Relaxed structures from a DFT study of the reaction O-Mo(NMe2)3* → O-Mo(NMe2)(NMeCH2)* + HNMe2 (hydrogen transfer between ligands; following O-H* + Mo(NMe2)4 → O-Mo(NMe2)3* + HNMe2; the grafted Mo is bonded to one O of the surface) on α-cristobalite SiO2(101) with 4.9 single silanols per nm²

They can include metastable forms and reference structures, such as a clean host or a free molecule. Learned potentials proposed many of the starting structures, and made any amorphous part.

A slab (C4H26MoN2O64Si32), relaxed in r2SCAN+rVV10 with the first 40 atoms held:
129
Lattice="12.8567 0 0 -2.0524 12.6918 0 0 0 25" pbc="T T F"
H 7.08 2.814 6
H 3.353 5.987 6
H -0.375 9.16 6
H 8.755 12.333 6
H 1.73 0.184 6.474
H 10.859 3.357 6.474
H 7.132 6.53 6.474
H 3.405 9.703 6.474
O 5.86 1.102 7.332
O 2.133 4.275 7.332
O 11.262 7.448 7.332
O 7.535 10.621 7.332
Si 6.589 2.542 7.355
Si 2.862 5.715 7.355
Si -0.866 8.888 7.355
Si 8.264 12.061 7.355
Si 2.254 0.294 7.843
O 9.266 0.518 7.774
Si 11.383 3.467 7.843
O 5.539 3.691 7.774
Si 7.656 6.64 7.843
O 1.812 6.864 7.774
Si 3.929 9.813 7.843
O 10.942 10.037 7.774
O 0 2.816 7.898
O 9.129 5.989 7.898
O 5.402 9.162 7.898
O 1.675 12.335 7.898
Si 5.232 0.017 8.345
O 2.383 1.84 8.29
Si 1.505 3.19 8.345
O 11.512 5.013 8.29
Si 10.634 6.363 8.345
O 7.785 8.186 8.29
Si 6.907 9.536 8.345
O 4.058 11.358 8.29
O 7.806 2.577 8.414
O 4.078 5.75 8.414
O 0.351 8.923 8.414
O 9.48 12.096 8.414
Si 5.379 4.891 8.849
Si 9.11 1.721 8.85
O 10.408 2.679 8.864
O 6.677 5.852 8.861
Si 1.65 8.062 8.851
O 2.95 9.022 8.863
Si 10.779 11.237 8.852
O -0.774 12.191 8.865
O 5.213 0.632 9.836
O 1.531 3.85 9.814
O 10.667 7.022 9.815
O 6.893 10.196 9.826
O 5.217 4.283 10.334
O 1.469 7.451 10.334
O 10.569 10.658 10.344
O 8.956 1.149 10.358
O 9.189 5.391 11.228
Si 4.565 0.482 11.305
O 0.128 2.182 11.254
Si 0.878 3.618 11.265
Si 9.993 6.795 11.256
O 5.428 8.593 11.278
Si 6.251 9.982 11.289
O 1.741 11.762 11.432
O 3.591 1.726 11.612
O -0.168 4.81 11.586
O 8.984 8.011 11.583
O 5.27 11.21 11.692
Si 9.475 1.409 11.872
Si 5.704 4.55 11.856
Si 1.954 7.685 11.863
Si 11.086 10.858 11.867
O 7.168 3.926 12.139
O 5.847 6.133 12.13
O 3.422 7.063 12.118
O -0.315 10.203 12.063
O 10.929 0.785 12.154
O 9.579 2.979 12.212
O 2.082 9.258 12.178
O -1.62 12.424 12.228
O 5.796 0.564 12.367
Si 12.491 1.125 12.385
O 2.033 3.685 12.389
Si 8.71 4.332 12.362
O 11.148 6.802 12.388
Si 4.963 7.465 12.354
O 7.431 9.986 12.397
Si 1.21 10.595 12.438
Si -0.384 5.936 12.733
Si 8.753 9.119 12.742
Si 5.058 12.421 12.736
Si 3.362 2.842 12.784
O 4.643 3.837 12.837
O 0.894 6.923 12.823
O 10.025 10.112 12.841
O 8.415 0.66 12.851
O 8.946 4.993 13.834
O -0.107 1.768 13.857
O 5.199 8.031 13.857
O 1.378 11.04 13.972
H 0.809 1.747 14.173
O 3.058 2.167 14.206
H 9.859 4.962 14.155
O -0.744 5.224 14.155
H 6.117 8.036 14.16
O 8.398 8.386 14.154
H 8.806 7.531 14.327
O 4.72 11.839 14.258
H -0.278 4.412 14.378
H 3.848 1.733 14.693
H 5.404 11.329 14.711
H 6.818 1.827 15.074
Mo 2.694 11.754 15.18
H 5.114 9.786 15.523
N 4.965 0.996 15.596
C 6.148 1.77 15.933
H 5.865 2.791 16.206
H 3.068 0.793 16.543
C 4.652 9.798 16.509
N 3.403 10.552 16.526
C 4.111 0.471 16.593
H 4.471 8.742 16.743
H 6.694 1.33 16.777
H 5.366 10.181 17.252
H 4.507 0.4 17.612
H 2.46 9.172 17.816
C 2.686 10.245 17.759
H 1.749 10.798 17.797
H 3.28 10.502 18.647

A slab (C4H26MoN2O64Si32, net moment 2 μB), relaxed in r2SCAN+rVV10 with the first 40 atoms held:
129
Lattice="12.8567 0 0 -2.0524 12.6918 0 0 0 25" pbc="T T F"
H 7.08 2.814 6
H 3.353 5.987 6
H -0.375 9.16 6
H 8.755 12.333 6
H 1.73 0.184 6.474
H 10.859 3.357 6.474
H 7.132 6.53 6.474
H 3.405 9.703 6.474
O 5.86 1.102 7.332
O 2.133 4.275 7.332
O 11.262 7.448 7.332
O 7.535 10.621 7.332
Si 6.589 2.542 7.355
Si 2.862 5.715 7.355
Si -0.866 8.888 7.355
Si 8.264 12.061 7.355
Si 2.254 0.294 7.843
O 9.266 0.518 7.774
Si 11.383 3.467 7.843
O 5.539 3.691 7.774
Si 7.656 6.64 7.843
O 1.812 6.864 7.774
Si 3.929 9.813 7.843
O 10.942 10.037 7.774
O 0 2.816 7.898
O 9.129 5.989 7.898
O 5.402 9.162 7.898
O 1.675 12.335 7.898
Si 5.232 0.017 8.345
O 2.383 1.84 8.29
Si 1.505 3.19 8.345
O 11.512 5.013 8.29
Si 10.634 6.363 8.345
O 7.785 8.186 8.29
Si 6.907 9.536 8.345
O 4.058 11.358 8.29
O 7.806 2.577 8.414
O 4.078 5.75 8.414
O 0.351 8.923 8.414
O 9.48 12.096 8.414
Si 5.378 4.891 8.85
Si 9.109 1.721 8.85
O 10.407 2.679 8.864
O 6.678 5.85 8.862
Si 1.651 8.063 8.853
O 2.952 9.021 8.863
Si 10.779 11.237 8.852
O -0.775 12.192 8.864
O 5.221 0.642 9.836
O 1.522 3.849 9.813
O 10.659 7.019 9.818
O 6.913 10.181 9.827
O 5.206 4.292 10.339
O 1.471 7.465 10.342
O 10.565 10.66 10.345
O 8.952 1.149 10.355
O 9.17 5.393 11.23
Si 4.547 0.457 11.293
O 0.092 2.188 11.25
Si 0.856 3.618 11.257
Si 9.977 6.797 11.255
O 5.419 8.589 11.28
Si 6.241 9.98 11.276
O 1.698 11.745 11.332
O 3.577 1.702 11.623
O -0.181 4.817 11.577
O 8.968 8.015 11.58
O 5.263 11.223 11.612
Si 9.437 1.405 11.88
Si 5.68 4.552 11.865
Si 1.935 7.703 11.877
Si 11.07 10.867 11.871
O -0.333 10.215 12.08
O 10.895 0.79 12.181
O 9.547 2.977 12.22
O 7.145 3.936 12.152
O 5.813 6.133 12.156
O 3.402 7.086 12.153
O 2.053 9.272 12.211
O -1.651 12.435 12.23
O 5.735 0.484 12.404
Si 12.459 1.134 12.388
O 2.015 3.677 12.377
Si 8.689 4.336 12.366
O 11.129 6.801 12.392
Si 4.948 7.479 12.371
O 7.407 9.989 12.402
Si 1.199 10.632 12.415
Si -0.401 5.937 12.729
Si 8.734 9.124 12.738
Si 5.032 12.367 12.729
O 8.361 0.658 12.836
Si 3.339 2.83 12.776
O 4.621 3.822 12.841
O 0.871 6.929 12.826
O 10.002 10.119 12.84
O 8.932 5.002 13.836
O -0.123 1.789 13.854
O 5.203 8.058 13.87
O 1.399 11.187 13.897
H 0.801 1.781 14.148
H 9.848 4.975 14.148
O -0.754 5.208 14.146
H 6.13 8.086 14.146
O 8.38 8.385 14.149
O 2.985 2.183 14.204
O 4.735 11.701 14.203
H -0.326 4.365 14.328
H 8.771 7.518 14.303
H 5.475 11.265 14.636
H 3.689 1.708 14.745
Mo 2.398 11.688 15.492
H 6.575 1.645 15.689
H 4.607 9.669 15.666
N 4.627 0.913 15.891
C 5.729 1.722 16.375
H 5.431 2.774 16.433
H 2.576 0.834 16.512
C 3.575 0.456 16.729
C 4.207 9.605 16.676
H 3.942 8.553 16.831
N 3.035 10.453 16.834
H 6.051 1.402 17.373
H 4.988 9.866 17.402
H 3.799 0.396 17.799
H 2.004 9.093 18.072
C 2.32 10.142 18.063
H 1.439 10.772 18.163
H 2.967 10.303 18.935

A slab (C4H26MoN2O64Si32), relaxed in r2SCAN+rVV10 with the first 40 atoms held:
129
Lattice="12.8567 0 0 -2.0524 12.6918 0 0 0 25" pbc="T T F"
H 7.08 2.814 6
H 3.353 5.987 6
H -0.375 9.16 6
H 8.755 12.333 6
H 1.73 0.184 6.474
H 10.859 3.357 6.474
H 7.132 6.53 6.474
H 3.405 9.703 6.474
O 5.86 1.102 7.332
O 2.133 4.275 7.332
O 11.262 7.448 7.332
O 7.535 10.621 7.332
Si 6.589 2.542 7.355
Si 2.862 5.715 7.355
Si -0.866 8.888 7.355
Si 8.264 12.061 7.355
Si 2.254 0.294 7.843
O 9.266 0.518 7.774
Si 11.383 3.467 7.843
O 5.539 3.691 7.774
Si 7.656 6.64 7.843
O 1.812 6.864 7.774
Si 3.929 9.813 7.843
O 10.942 10.037 7.774
O 0 2.816 7.898
O 9.129 5.989 7.898
O 5.402 9.162 7.898
O 1.675 12.335 7.898
Si 5.232 0.017 8.345
O 2.383 1.84 8.29
Si 1.505 3.19 8.345
O 11.512 5.013 8.29
Si 10.634 6.363 8.345
O 7.785 8.186 8.29
Si 6.907 9.536 8.345
O 4.058 11.358 8.29
O 7.806 2.577 8.414
O 4.078 5.75 8.414
O 0.351 8.923 8.414
O 9.48 12.096 8.414
Si 9.11 1.721 8.85
Si 5.379 4.891 8.849
O 10.407 2.679 8.864
O 6.677 5.852 8.861
Si 1.65 8.062 8.851
O 2.95 9.023 8.863
Si 10.779 11.237 8.852
O -0.774 12.191 8.865
O 5.211 0.631 9.836
O 1.532 3.853 9.812
O 10.666 7.023 9.815
O 6.892 10.196 9.826
O 5.218 4.281 10.334
O 1.468 7.451 10.334
O 10.572 10.658 10.345
O 8.958 1.147 10.357
O 9.185 5.398 11.231
Si 4.569 0.486 11.308
O 0.132 2.186 11.253
Si 0.879 3.623 11.263
Si 9.993 6.8 11.257
O 5.427 8.598 11.285
Si 6.252 9.986 11.291
O 1.746 11.767 11.444
O 3.594 1.73 11.613
O -0.168 4.814 11.585
O 8.988 8.019 11.584
O 5.273 11.217 11.693
Si 9.48 1.413 11.87
Si 5.706 4.551 11.855
Si 1.956 7.685 11.861
Si 11.09 10.862 11.867
O 7.169 3.927 12.139
O 5.85 6.135 12.123
O 3.423 7.061 12.115
O -0.311 10.206 12.065
O 10.934 0.789 12.154
O 9.583 2.984 12.203
O 2.086 9.258 12.174
O -1.615 12.428 12.225
O 5.804 0.576 12.363
Si 12.497 1.129 12.384
O 2.035 3.693 12.386
Si 8.711 4.334 12.362
O 11.149 6.805 12.389
Si 4.964 7.464 12.355
O 7.434 9.993 12.397
Si 1.214 10.594 12.443
Si -0.383 5.939 12.733
Si 8.756 9.127 12.743
Si 5.063 12.43 12.736
Si 3.362 2.848 12.782
O 4.644 3.842 12.839
O 0.895 6.925 12.823
O 10.028 10.118 12.842
O 8.422 0.666 12.851
O 8.949 4.986 13.837
O -0.1 1.771 13.856
O 5.197 8.02 13.862
O 1.383 11.027 13.981
H 0.818 1.755 14.168
O 3.051 2.174 14.204
H 9.862 4.958 14.155
O -0.743 5.226 14.154
H 6.115 8.032 14.163
O 8.398 8.397 14.155
H 8.822 7.554 14.343
O 4.727 11.85 14.259
H -0.276 4.414 14.377
H 3.837 1.734 14.692
H 5.423 11.366 14.723
H 6.815 1.825 15.096
Mo 2.702 11.749 15.181
H 5.137 9.796 15.505
N 4.954 0.993 15.596
C 6.125 1.78 15.941
H 5.83 2.806 16.187
H 3.053 0.772 16.529
C 4.694 9.823 16.5
N 3.433 10.557 16.524
C 4.099 0.461 16.588
H 6.654 1.361 16.806
H 4.533 8.77 16.759
H 5.415 10.231 17.221
H 4.486 0.401 17.611
H 2.522 9.169 17.828
C 2.731 10.245 17.764
H 1.787 10.784 17.809
H 3.331 10.515 18.644

A slab (C4H26MoN2O64Si32), relaxed in r2SCAN+rVV10 with the first 40 atoms held:
129
Lattice="12.8567 0 0 -2.0524 12.6918 0 0 0 25" pbc="T T F"
H 7.08 2.814 6
H 3.353 5.987 6
H -0.375 9.16 6
H 8.755 12.333 6
H 1.73 0.184 6.474
H 10.859 3.357 6.474
H 7.132 6.53 6.474
H 3.405 9.703 6.474
O 5.86 1.102 7.332
O 2.133 4.275 7.332
O 11.262 7.448 7.332
O 7.535 10.621 7.332
Si 6.589 2.542 7.355
Si 2.862 5.715 7.355
Si -0.866 8.888 7.355
Si 8.264 12.061 7.355
Si 2.254 0.294 7.843
O 9.266 0.518 7.774
Si 11.383 3.467 7.843
O 5.539 3.691 7.774
Si 7.656 6.64 7.843
O 1.812 6.864 7.774
Si 3.929 9.813 7.843
O 10.942 10.037 7.774
O 0 2.816 7.898
O 9.129 5.989 7.898
O 5.402 9.162 7.898
O 1.675 12.335 7.898
Si 5.232 0.017 8.345
O 2.383 1.84 8.29
Si 1.505 3.19 8.345
O 11.512 5.013 8.29
Si 10.634 6.363 8.345
O 7.785 8.186 8.29
Si 6.907 9.536 8.345
O 4.058 11.358 8.29
O 7.806 2.577 8.414
O 4.078 5.75 8.414
O 0.351 8.923 8.414
O 9.48 12.096 8.414
Si 9.109 1.721 8.849
Si 5.379 4.892 8.85
O 10.407 2.679 8.864
O 6.678 5.851 8.862
Si 1.65 8.062 8.852
O 2.951 9.022 8.863
Si 10.779 11.237 8.852
O -0.775 12.192 8.864
O 5.222 0.644 9.834
O 1.527 3.846 9.816
O 10.659 7.02 9.817
O 6.905 10.184 9.828
O 5.211 4.293 10.339
O 1.468 7.454 10.336
O 10.567 10.659 10.344
O 8.954 1.146 10.354
O 9.17 5.399 11.233
Si 4.548 0.464 11.29
O 0.097 2.188 11.253
Si 0.864 3.616 11.262
Si 9.98 6.8 11.257
O 5.425 8.59 11.288
Si 6.245 9.981 11.283
O 1.708 11.748 11.344
O 3.577 1.707 11.618
O -0.172 4.817 11.581
O 8.976 8.02 11.584
O 5.265 11.22 11.637
Si 9.45 1.409 11.874
Si 5.688 4.553 11.865
Si 1.942 7.694 11.867
Si 11.077 10.866 11.869
O 7.152 3.933 12.149
O 3.408 7.073 12.136
O -0.326 10.212 12.074
O 10.903 0.786 12.174
O 9.56 2.981 12.206
O 5.823 6.134 12.158
O 2.067 9.266 12.183
O -1.639 12.434 12.225
O 5.743 0.502 12.394
Si 12.467 1.131 12.387
O 2.019 3.671 12.388
Si 8.696 4.336 12.365
O 11.135 6.802 12.391
Si 4.949 7.474 12.373
O 7.417 9.994 12.402
Si 1.207 10.618 12.408
Si -0.394 5.939 12.731
Si 8.742 9.129 12.742
Si 5.039 12.39 12.726
O 8.372 0.669 12.837
Si 3.348 2.829 12.781
O 4.628 3.824 12.839
O 0.878 6.931 12.824
O 10.013 10.121 12.842
O 8.941 4.989 13.839
O -0.122 1.778 13.857
O 5.179 8.051 13.875
O 1.408 11.139 13.906
H 9.858 4.965 14.149
O -0.749 5.217 14.15
H 0.798 1.76 14.162
O 3.021 2.169 14.209
H 6.1 8.078 14.17
O 8.386 8.399 14.156
O 4.734 11.757 14.222
H -0.305 4.385 14.347
H 8.803 7.549 14.335
H 3.757 1.721 14.74
H 5.474 11.333 14.669
Mo 2.555 11.719 15.359
H 6.705 1.699 15.545
N 4.772 0.94 15.814
H 5.026 9.895 15.788
C 5.894 1.737 16.276
H 5.594 2.783 16.395
H 2.765 0.779 16.531
C 3.784 0.424 16.692
H 4.265 8.643 16.733
C 4.449 9.724 16.694
N 3.194 10.461 16.685
H 6.269 1.376 17.241
H 5.058 9.993 17.567
H 4.058 0.335 17.749
H 2.156 8.96 17.746
C 2.365 10.035 17.806
H 1.42 10.576 17.806
H 2.874 10.22 18.762

A slab (C4H26MoN2O64Si32, net moment 2 μB), relaxed in r2SCAN+rVV10 with the first 40 atoms held:
129
Lattice="12.8567 0 0 -2.0524 12.6918 0 0 0 25" pbc="T T F"
H 7.08 2.814 6
H 3.353 5.987 6
H -0.375 9.16 6
H 8.755 12.333 6
H 1.73 0.184 6.474
H 10.859 3.357 6.474
H 7.132 6.53 6.474
H 3.405 9.703 6.474
O 5.86 1.102 7.332
O 2.133 4.275 7.332
O 11.262 7.448 7.332
O 7.535 10.621 7.332
Si 6.589 2.542 7.355
Si 2.862 5.715 7.355
Si -0.866 8.888 7.355
Si 8.264 12.061 7.355
Si 2.254 0.294 7.843
O 9.266 0.518 7.774
Si 11.383 3.467 7.843
O 5.539 3.691 7.774
Si 7.656 6.64 7.843
O 1.812 6.864 7.774
Si 3.929 9.813 7.843
O 10.942 10.037 7.774
O 0 2.816 7.898
O 9.129 5.989 7.898
O 5.402 9.162 7.898
O 1.675 12.335 7.898
Si 5.232 0.017 8.345
O 2.383 1.84 8.29
Si 1.505 3.19 8.345
O 11.512 5.013 8.29
Si 10.634 6.363 8.345
O 7.785 8.186 8.29
Si 6.907 9.536 8.345
O 4.058 11.358 8.29
O 7.806 2.577 8.414
O 4.078 5.75 8.414
O 0.351 8.923 8.414
O 9.48 12.096 8.414
Si 5.378 4.891 8.85
Si 9.109 1.721 8.85
O 10.407 2.679 8.863
O 6.678 5.85 8.862
Si 1.651 8.063 8.853
O 2.952 9.022 8.863
Si 10.779 11.237 8.852
O -0.775 12.192 8.864
O 5.221 0.643 9.836
O 1.523 3.849 9.813
O 10.659 7.019 9.818
O 6.912 10.182 9.826
O 5.207 4.29 10.338
O 1.472 7.465 10.343
O 10.565 10.66 10.345
O 8.952 1.149 10.355
O 0.091 2.19 11.249
O 9.169 5.396 11.231
Si 4.548 0.458 11.292
Si 0.856 3.619 11.257
Si 9.976 6.798 11.255
O 5.419 8.591 11.281
Si 6.241 9.982 11.276
O 1.698 11.747 11.332
O 3.577 1.704 11.623
O -0.18 4.819 11.576
O 8.969 8.018 11.579
O 5.264 11.225 11.612
Si 9.438 1.407 11.879
Si 5.68 4.553 11.865
Si 1.936 7.704 11.878
Si 11.07 10.868 11.872
O -0.333 10.217 12.082
O 10.895 0.791 12.18
O 9.548 2.979 12.217
O 7.145 3.937 12.153
O 5.813 6.134 12.153
O 3.403 7.088 12.157
O 2.054 9.273 12.21
O -1.651 12.437 12.229
O 5.735 0.486 12.404
Si 12.459 1.136 12.387
O 2.014 3.678 12.378
Si 8.689 4.338 12.366
O 11.128 6.802 12.392
Si 4.95 7.48 12.372
O 7.408 9.992 12.401
Si 1.199 10.634 12.415
Si -0.401 5.938 12.729
Si 8.734 9.127 12.737
Si 5.033 12.37 12.729
O 8.361 0.661 12.836
Si 3.339 2.831 12.776
O 4.621 3.824 12.84
O 0.871 6.931 12.826
O 10.003 10.12 12.84
O 8.934 5.001 13.837
O -0.124 1.791 13.853
O 5.208 8.056 13.872
O 1.401 11.187 13.897
H 0.8 1.782 14.148
H 9.851 4.976 14.146
O -0.754 5.209 14.145
H 6.136 8.087 14.143
O 8.377 8.388 14.148
O 2.985 2.183 14.204
O 4.737 11.705 14.204
H -0.327 4.365 14.326
H 8.777 7.527 14.311
H 5.477 11.274 14.64
H 3.688 1.708 14.747
Mo 2.403 11.684 15.491
H 6.569 1.653 15.686
H 4.638 9.686 15.666
N 4.626 0.91 15.892
C 5.728 1.717 16.379
H 2.575 0.822 16.515
H 5.427 2.767 16.454
C 3.576 0.447 16.73
C 4.233 9.614 16.674
H 3.977 8.558 16.822
N 3.054 10.451 16.829
H 6.058 1.384 17.37
H 5.008 9.879 17.405
H 3.801 0.385 17.8
H 2.045 9.075 18.068
C 2.338 10.132 18.056
H 1.443 10.742 18.148
H 2.977 10.31 18.932

A slab (C4H26MoN2O64Si32), relaxed in r2SCAN+rVV10 with the first 40 atoms held:
129
Lattice="12.8567 0 0 -2.0524 12.6918 0 0 0 25" pbc="T T F"
H 7.08 2.814 6
H 3.353 5.987 6
H -0.375 9.16 6
H 8.755 12.333 6
H 1.73 0.184 6.474
H 10.859 3.357 6.474
H 7.132 6.53 6.474
H 3.405 9.703 6.474
O 5.86 1.102 7.332
O 2.133 4.275 7.332
O 11.262 7.448 7.332
O 7.535 10.621 7.332
Si 6.589 2.542 7.355
Si 2.862 5.715 7.355
Si -0.866 8.888 7.355
Si 8.264 12.061 7.355
Si 2.254 0.294 7.843
O 9.266 0.518 7.774
Si 11.383 3.467 7.843
O 5.539 3.691 7.774
Si 7.656 6.64 7.843
O 1.812 6.864 7.774
Si 3.929 9.813 7.843
O 10.942 10.037 7.774
O 0 2.816 7.898
O 9.129 5.989 7.898
O 5.402 9.162 7.898
O 1.675 12.335 7.898
Si 5.232 0.017 8.345
O 2.383 1.84 8.29
Si 1.505 3.19 8.345
O 11.512 5.013 8.29
Si 10.634 6.363 8.345
O 7.785 8.186 8.29
Si 6.907 9.536 8.345
O 4.058 11.358 8.29
O 7.806 2.577 8.414
O 4.078 5.75 8.414
O 0.351 8.923 8.414
O 9.48 12.096 8.414
Si 9.109 1.721 8.849
Si 5.379 4.892 8.85
O 10.407 2.679 8.864
O 6.678 5.851 8.862
Si 1.65 8.062 8.852
O 2.951 9.021 8.863
Si 10.779 11.237 8.852
O -0.775 12.192 8.864
O 5.221 0.643 9.835
O 1.526 3.846 9.816
O 10.659 7.02 9.817
O 6.905 10.184 9.828
O 5.21 4.293 10.339
O 1.468 7.454 10.336
O 10.567 10.658 10.345
O 8.954 1.147 10.354
O 9.17 5.399 11.233
Si 4.548 0.464 11.291
O 0.097 2.189 11.253
Si 0.863 3.617 11.262
Si 9.98 6.8 11.256
O 5.424 8.59 11.288
Si 6.245 9.981 11.282
O 1.707 11.749 11.346
O 3.577 1.708 11.618
O -0.173 4.818 11.581
O 8.975 8.021 11.584
O 5.266 11.221 11.636
Si 9.449 1.41 11.874
Si 5.687 4.554 11.865
Si 1.941 7.695 11.868
Si 11.077 10.866 11.87
O 7.152 3.934 12.15
O 3.407 7.075 12.137
O -0.326 10.212 12.076
O 10.902 0.787 12.175
O 9.559 2.982 12.207
O 5.823 6.134 12.158
O 2.066 9.266 12.183
O -1.64 12.434 12.225
O 5.743 0.502 12.395
Si 12.467 1.132 12.388
O 2.018 3.672 12.387
Si 8.695 4.337 12.365
O 11.134 6.802 12.391
Si 4.949 7.475 12.373
O 7.416 9.995 12.402
Si 1.207 10.619 12.41
Si -0.395 5.94 12.731
Si 8.741 9.129 12.742
Si 5.039 12.39 12.725
O 8.372 0.669 12.837
Si 3.348 2.83 12.781
O 4.628 3.825 12.839
O 0.877 6.931 12.824
O 10.011 10.122 12.842
O 8.94 4.991 13.839
O -0.121 1.779 13.857
O 5.18 8.052 13.875
O 1.408 11.14 13.908
H 9.857 4.967 14.149
O -0.751 5.218 14.15
H 0.799 1.761 14.162
O 3.02 2.17 14.208
H 6.1 8.08 14.169
O 8.384 8.397 14.155
O 4.734 11.756 14.221
H -0.305 4.388 14.349
H 8.798 7.545 14.331
H 3.757 1.722 14.737
H 5.475 11.333 14.668
Mo 2.558 11.721 15.359
H 6.709 1.703 15.528
N 4.779 0.943 15.809
H 5.018 9.887 15.782
C 5.902 1.743 16.262
H 5.601 2.789 16.377
H 2.773 0.787 16.531
C 3.793 0.432 16.691
H 4.262 8.648 16.746
C 4.449 9.727 16.695
N 3.196 10.467 16.688
H 6.281 1.388 17.227
H 5.067 10.003 17.559
H 4.07 0.345 17.747
H 2.159 8.977 17.766
C 2.373 10.052 17.818
H 1.431 10.597 17.82
H 2.889 10.24 18.769

A slab (C4H26MoN2O64Si32, net moment 2 μB), relaxed in r2SCAN+rVV10 with the first 40 atoms held:
129
Lattice="12.8567 0 0 -2.0524 12.6918 0 0 0 25" pbc="T T F"
H 7.08 2.814 6
H 3.353 5.987 6
H -0.375 9.16 6
H 8.755 12.333 6
H 1.73 0.184 6.474
H 10.859 3.357 6.474
H 7.132 6.53 6.474
H 3.405 9.703 6.474
O 5.86 1.102 7.332
O 2.133 4.275 7.332
O 11.262 7.448 7.332
O 7.535 10.621 7.332
Si 6.589 2.542 7.355
Si 2.862 5.715 7.355
Si -0.866 8.888 7.355
Si 8.264 12.061 7.355
Si 2.254 0.294 7.843
O 9.266 0.518 7.774
Si 11.383 3.467 7.843
O 5.539 3.691 7.774
Si 7.656 6.64 7.843
O 1.812 6.864 7.774
Si 3.929 9.813 7.843
O 10.942 10.037 7.774
O 0 2.816 7.898
O 9.129 5.989 7.898
O 5.402 9.162 7.898
O 1.675 12.335 7.898
Si 5.232 0.017 8.345
O 2.383 1.84 8.29
Si 1.505 3.19 8.345
O 11.512 5.013 8.29
Si 10.634 6.363 8.345
O 7.785 8.186 8.29
Si 6.907 9.536 8.345
O 4.058 11.358 8.29
O 7.806 2.577 8.414
O 4.078 5.75 8.414
O 0.351 8.923 8.414
O 9.48 12.096 8.414
Si 5.378 4.891 8.85
Si 9.109 1.721 8.85
O 10.407 2.679 8.864
O 6.678 5.85 8.862
Si 1.651 8.063 8.853
O 2.952 9.021 8.863
Si 10.779 11.237 8.852
O -0.775 12.192 8.864
O 5.222 0.643 9.836
O 1.522 3.849 9.813
O 10.659 7.019 9.817
O 6.912 10.181 9.827
O 5.206 4.291 10.338
O 1.472 7.465 10.342
O 10.565 10.66 10.345
O 8.952 1.149 10.355
O 0.091 2.19 11.25
O 9.168 5.396 11.231
Si 4.548 0.458 11.292
Si 0.856 3.619 11.257
Si 9.976 6.798 11.255
O 5.418 8.592 11.282
Si 6.241 9.983 11.276
O 1.698 11.747 11.331
O 3.577 1.704 11.623
O -0.181 4.819 11.576
O 8.969 8.018 11.579
O 5.264 11.226 11.611
Si 9.438 1.407 11.88
Si 5.679 4.553 11.865
Si 1.935 7.704 11.878
Si 11.07 10.868 11.871
O -0.333 10.217 12.082
O 10.895 0.791 12.182
O 9.548 2.98 12.217
O 7.145 3.938 12.153
O 5.812 6.134 12.153
O 3.402 7.088 12.156
O 2.054 9.273 12.21
O -1.651 12.436 12.229
O 5.735 0.486 12.404
Si 12.459 1.136 12.388
O 2.014 3.678 12.377
Si 8.689 4.338 12.366
O 11.128 6.802 12.392
Si 4.949 7.48 12.373
O 7.408 9.992 12.401
Si 1.199 10.633 12.415
Si -0.401 5.938 12.729
Si 8.734 9.126 12.737
Si 5.033 12.371 12.729
O 8.361 0.662 12.836
Si 3.339 2.831 12.776
O 4.621 3.824 12.841
O 0.871 6.93 12.826
O 10.003 10.12 12.84
O 8.933 5.002 13.836
O -0.123 1.791 13.854
O 5.206 8.056 13.872
O 1.4 11.186 13.897
H 0.802 1.783 14.147
H 9.85 4.977 14.146
O -0.755 5.21 14.146
H 6.134 8.088 14.145
O 8.378 8.387 14.148
O 2.984 2.183 14.204
O 4.738 11.706 14.204
H -0.328 4.365 14.327
H 8.774 7.523 14.307
H 5.479 11.275 14.64
H 3.686 1.706 14.746
Mo 2.4 11.683 15.492
H 6.569 1.648 15.689
H 4.642 9.691 15.677
N 4.624 0.909 15.893
C 5.727 1.716 16.379
H 5.426 2.767 16.448
H 2.573 0.822 16.515
C 3.574 0.447 16.731
C 4.23 9.615 16.681
H 3.975 8.559 16.826
N 3.048 10.45 16.831
H 6.053 1.388 17.373
H 4.999 9.88 17.418
H 3.798 0.384 17.801
H 2.032 9.072 18.062
C 2.327 10.128 18.054
H 1.433 10.74 18.145
H 2.962 10.303 18.933
